Relaxed crystal structures

TaNb2Mo2 (Cmcm), relaxed in r2SCAN:
{"group": "Cmcm", "cell": {"a": 3.231, "b": 22.775, "c": 4.597}, "sites": [["Ta", "4c", 0, 0.1471, 0.25], ["Nb", "4c", 0, 0.7534, 0.25], ["Nb", "4c", 0, 0.9503, 0.25], ["Mo", "4c", 0, 0.3508, 0.25], ["Mo", "4c", 0, 0.5492, 0.25]]}

NbW3Mo2 (Imma), relaxed in r2SCAN:
{"group": "Imma", "cell": {"a": 4.487, "b": 9.555, "c": 9.017}, "sites": [["Nb", "4e", 0, 0.25, 0.1246], ["W", "4e", 0, 0.25, 0.6256], ["W", "8h", 0, 0.0827, 0.8729], ["Mo", "8h", 0, 0.0807, 0.377]]}

Ta2Nb3Mo2 (I4mm), relaxed in r2SCAN:
{"group": "I4mm", "cell": {"a": 3.248, "c": 22.822}, "sites": [["Mo", "2a", 0, 0, 0], ["Mo", "2a", 0, 0, 0.1411], ["Nb", "2a", 0, 0, 0.2848], ["Nb", "2a", 0, 0, 0.4317], ["Ta", "2a", 0, 0, 0.5707], ["Ta", "2a", 0, 0, 0.7092], ["Nb", "2a", 0, 0, 0.8566]]}
